Relaxed surfaces of AgGa2MgZnNaS6 (C2)

Miller indices refer to the conventional cell with roughly a = 5.9 Å, b = 16.3 Å, c = 5.6 Å, beta = 90.2°. A slab's termination, or an adsorbate's site, needn't be the most stable one. Unless it was free, the lattice is the bulk crystal's, which may come from another functional.

A (130) slab (3 Ag, 6 Ga, 3 Mg, 3 Na, 18 S and 3 Zn atoms), relaxed in r2SCAN with the first 12 atoms held:
36
Lattice="5.5615 0 0 -0.0321 11.9227 0 0 0 24.9947" pbc="T T F"
S 4.38 1.888 11.37
S 4.069 5.669 11.414
Ga 5.529 3.853 11.479
Ag 5.519 7.828 11.479
Zn 5.508 11.738 11.549
S 4.098 9.906 11.685
Na 2.749 2.048 13.444
S 1.117 4.129 13.428
S 1.356 11.757 13.385
Mg 2.738 5.984 13.486
Ga 2.727 9.989 13.453
S 1.406 8.075 13.625
S 4.681 9.576 7.201
S 4.1 1.324 7.368
S 4.003 5.757 7.602
Ag 5.044 3.524 7.921
Ga 5.291 11.525 7.998
Zn 5.315 7.562 8.094
Na 2.884 9.655 9.244
Mg 2.842 1.741 9.44
Ga 2.758 5.664 9.469
S 1.472 7.498 9.541
S 1.416 3.781 9.626
S 1.267 11.734 9.593
S 4.101 9.999 15.34
S 4.268 6.203 15.388
Zn 5.492 4.209 15.525
Ga 5.525 8.106 15.472
Ag 0.168 0.207 15.618
S 4.193 2.262 15.648
Ga 2.408 2.265 16.944
Mg 2.282 10.275 16.926
S 1.337 4.13 17.348
S 0.942 8.383 17.453
Na 2.774 6.371 17.648
S 1.55 0.422 17.783

A (101) slab (6 Ag, 12 Ga, 6 Mg, 6 Na, 36 S and 6 Zn atoms), relaxed in r2SCAN:
72
Lattice="8.089 0 0 0 16.1316 0 0 0 25.2093" pbc="T T F"
S 3.982 7.907 7.047
S 7.75 13.376 7.147
Na 5.723 1.446 7.284
S 3.583 2.939 7.411
S 7.684 8.386 7.598
S 7.915 2.927 7.685
S 3.522 13.51 7.705
Ag 1.8 7.135 7.887
Ga 5.83 7.224 7.91
Zn 1.798 1.875 8.063
Mg 5.748 12.495 8.176
Ga 1.445 12.671 8.199
Na 3.573 9.39 9.273
Mg 3.711 4.175 9.397
S 5.827 5.515 9.409
Ag 7.62 14.663 9.415
S 1.677 16.069 9.356
Ga 7.714 4.128 9.516
S 5.523 0.005 9.597
Zn 7.702 9.471 9.637
S 1.446 11.001 9.65
Ga 3.619 14.969 9.572
S 1.563 5.444 9.778
S 5.759 10.867 9.906
S 7.412 2.885 11.415
Na 1.556 1.447 11.532
Zn 5.593 1.377 11.522
S 7.753 8.111 11.501
S 3.609 13.557 11.464
S 3.777 2.929 11.572
Ga 1.539 6.876 11.598
Ag 5.502 6.927 11.572
S 3.342 8.216 11.701
Mg 1.517 12.245 11.774
Ga 5.494 12.194 11.754
S 7.444 13.501 11.76
Mg 7.461 4.179 13.435
S 1.534 5.435 13.45
S 5.635 0.15 13.509
Ga 3.484 4.128 13.455
S 5.201 10.995 13.637
Ga 7.439 14.942 13.611
Ag 3.476 14.993 13.637
S 1.224 0.045 13.708
S 5.369 5.491 13.745
Zn 3.384 9.443 13.687
Na 7.421 9.513 13.678
S 1.566 10.951 13.794
S 3.218 2.801 15.304
S 7.414 13.51 15.431
Zn 1.276 1.405 15.573
S 7.532 2.936 15.559
Ga 5.359 6.903 15.637
S 3.455 8.07 15.612
Ga 1.263 12.194 15.694
Ag 1.358 6.597 15.794
Mg 5.266 12.241 15.812
S 3.151 13.581 15.801
Na 5.405 1.324 15.937
S 7.301 8.004 15.854
Mg 3.23 4.429 17.033
Ga 7.533 4.606 17.01
Zn 7.18 9.941 17.146
Ag 7.178 15.201 17.323
Ga 3.148 15.289 17.299
S 5.456 5.444 17.504
S 1.062 10.993 17.524
S 1.293 0.32 17.612
S 5.394 11.005 17.798
Na 3.255 9.512 17.925
S 1.227 5.31 18.062
S 4.996 15.973 18.163

A (111) slab (3 Ag, 6 Ga, 3 Mg, 3 Na, 18 S and 3 Zn atoms), relaxed in r2SCAN with the first 12 atoms held:
36
Lattice="8.089 0 0 -2.1253 8.313 0 0 0 25.7238" pbc="T T F"
S 4.481 0.114 11.315
S 0.594 0.034 11.633
Ga 2.538 1.312 11.783
Mg 6.582 1.347 11.792
S 0.349 5.342 12.66
S 4.726 5.282 12.902
Ga -1.507 6.521 13.082
Ag 2.538 6.529 13.084
S 2.845 2.069 13.911
S 6.481 2.005 14.164
Na 0.618 3.414 14.381
Zn 4.663 3.526 14.409
S 0.45 1.301 7.04
S 4.522 1.046 7.628
Ag -0.854 7.537 8.077
Mg 2.377 2.014 8.254
Ga 6.757 1.24 8.417
S 0.857 5.958 8.707
S 4.607 7.294 9.053
Ga 2.366 7.572 9.106
S 6.749 2.957 9.995
Na 4.688 4.759 10.195
S 2.433 3.112 10.389
Zn 0.466 4.449 10.469
S -1.48 7.513 15.202
S 2.745 7.358 15.546
Mg 2.775 0.412 15.729
Ga 6.807 0.408 15.731
Ga 2.756 5.373 16.545
Ag -1.282 5.454 16.55
S 4.618 4.24 16.668
S 0.864 4.409 17.133
Zn 0.917 2.131 17.722
S 6.979 1.153 17.81
S 2.661 0.88 18.047
Na 4.737 2.34 18.593

A (10-1) slab (6 Ag, 12 Ga, 6 Mg, 6 Na, 36 S and 6 Zn atoms), relaxed in r2SCAN:
72
Lattice="8.0595 0 0 0 16.1316 0 0 0 25.3399" pbc="T T F"
S 4.222 4.137 7.202
S 7.875 0.773 7.347
Na 6.077 14.894 7.444
S 4.254 10.665 7.533
S 7.888 10.832 7.612
S 0.376 4.763 7.743
Mg 6.565 3.043 7.834
S 3.788 0.109 7.964
Ga 2.312 3.667 8.115
Ag 2.035 9.691 8.07
Ga 6.088 9.642 8.194
Zn 1.595 15.723 8.16
Na 4.093 6.162 9.141
S 1.751 13.46 9.077
S 6.213 7.73 9.253
Mg 3.929 12.195 9.398
Zn 0.1 6.404 9.504
Ga 7.989 12.134 9.487
S 1.963 7.793 9.684
Ag 7.912 0.811 9.837
S 6.095 13.396 9.779
Ga 4.009 1.096 9.958
S 2.101 2.416 9.996
S 5.875 2.428 10.097
Ag 5.869 9.226 11.322
Ga 1.91 9.216 11.447
S 0.047 10.679 11.35
S 7.835 5.088 11.493
S 3.718 10.739 11.465
Na 1.911 14.492 11.557
S 4.044 5.118 11.787
Zn 5.915 14.714 11.791
S 4.019 15.997 11.825
Mg 1.902 3.915 11.908
Ga 5.939 3.864 11.858
S 7.863 15.956 12.069
S 1.901 7.89 13.271
Mg 7.863 11.981 13.432
Zn 3.849 6.648 13.549
S 5.746 7.931 13.515
Ga 3.825 11.93 13.482
S 5.72 13.184 13.553
Na 7.854 6.426 13.783
S 1.929 13.154 13.847
Ga 7.855 1.15 13.893
S 6.047 2.674 13.875
Ag 3.896 1.16 14.018
S 1.658 2.613 13.99
S 3.889 10.494 15.243
S 7.663 10.482 15.344
Ga 5.755 9.161 15.382
Ag 1.852 8.877 15.503
S 3.669 5.33 15.561
S 7.802 15.858 15.656
Zn 1.605 14.47 15.836
Ga 1.775 4.069 15.853
Mg 5.835 4.129 15.942
S 3.551 15.795 16.086
Na 5.671 14.228 16.199
S 8.013 5.394 16.262
Ga 3.676 1.576 17.146
Zn 0.11 7.657 17.18
Ga 7.453 11.733 17.225
Ag 7.729 1.626 17.27
S 5.976 8.175 17.376
Mg 3.199 11.108 17.506
S 1.328 12.829 17.597
S 1.876 2.766 17.728
S 5.51 2.599 17.807
Na 3.687 6.828 17.896
S 1.889 8.839 17.993
S 5.542 12.203 18.138
